Relaxed crystal structures

BeCO3 (P63/m), relaxed in r2SCAN+rVV10:
{"group": "P6_3/m", "cell": {"a": 4.469, "c": 5.829}, "sites": [["C", "2a", 0, 0, 0.25], ["Be", "2c", "1/3", "2/3", 0.25], ["O", "6h", 0.2745, 0.9781, 0.25]]}

Sc2CF2 (R-3m), relaxed in r2SCAN:
{"group": "R-3m", "cell": {"a": 3.266, "c": 21.894}, "sites": [["C", "3a", 0, 0, 0], ["Sc", "6c", 0, 0, 0.3911], ["F", "6c", 0, 0, 0.2241]]}

Si2CNF (P3m1), relaxed in r2SCAN+rVV10:
{"group": "P3m1", "cell": {"a": 2.974, "c": 7.193}, "sites": [["N", "1a", 0, 0, 0.1], ["Si", "1b", "1/3", "2/3", 0.1626], ["C", "1b", "1/3", "2/3", 0.427], ["Si", "1c", "2/3", "1/3", 0.5131], ["F", "1c", "2/3", "1/3", 0.7351]]}

Si2CNF (Pca21), relaxed in r2SCAN+rVV10:
{"group": "Pca2_1", "cell": {"a": 5.277, "b": 8.789, "c": 4.906}, "sites": [["Si", "4a", 0.0937, 0.2569, 0], ["Si", "4a", 0.9247, 0.089, 0.482], ["C", "4a", 0.9109, 0.0933, 0.8633], ["N", "4a", 0.1095, 0.2383, 0.3507], ["F", "4a", 0.9702, 0.4128, 0.9114]]}

Sc2CF2 (P63mc), relaxed in r2SCAN+rVV10:
{"group": "P6_3mc", "cell": {"a": 3.271, "c": 13.601}, "sites": [["C", "2b", "2/3", "1/3", 0.25], ["Sc", "2b", "1/3", "2/3", 0.1576], ["Sc", "2a", 0, 0, 0.3432], ["F", "2a", 0, 0, 0.0748], ["F", "2b", "1/3", "2/3", 0.4238]]}

Sc2CF2 (Pmmn), relaxed in r2SCAN+rVV10:
{"group": "Pmmn", "origin": 2, "cell": {"a": 3.249, "b": 4.514, "c": 8.778}, "sites": [["Sc", "2a", 0.25, 0.25, 0.0787], ["Sc", "2a", 0.75, 0.75, 0.2838], ["C", "2b", 0.25, 0.75, 0.104], ["F", "2b", 0.75, 0.25, 0.2605], ["F", "2b", 0.25, 0.75, 0.4316]]}

Sc2CF2 (P21/m), relaxed in r2SCAN+rVV10:
{"group": "P2_1/m", "cell": {"a": 4.582, "b": 3.29, "c": 8.387, "beta": 104.36}, "sites": [["Sc", "2e", 0.2865, 0.25, 0.085], ["Sc", "2e", 0.8717, 0.75, 0.3049], ["C", "2e", 0.8043, 0.25, 0.1165], ["F", "2e", 0.374, 0.75, 0.2647], ["F", "2e", 0.7899, 0.25, 0.4627]]}

Sc2CF2 (Cmce), relaxed in r2SCAN+rVV10:
{"group": "Cmce", "cell": {"a": 3.276, "b": 5.633, "c": 14.064}, "sites": [["C", "4a", 0, 0, 0], ["Sc", "8f", 0, 0.3329, 0.0898], ["F", "8f", 0, 0.6678, 0.1693]]}

Sc2CF2 (R-3m), relaxed in r2SCAN+rVV10:
{"group": "R-3m", "cell": {"a": 3.271, "c": 40.89}, "sites": [["C", "3a", 0, 0, 0], ["C", "3b", 0, 0, 0.5], ["Sc", "6c", 0, 0, 0.3025], ["Sc", "6c", 0, 0, 0.1358], ["F", "6c", 0, 0, 0.3913], ["F", "6c", 0, 0, 0.2248]]}
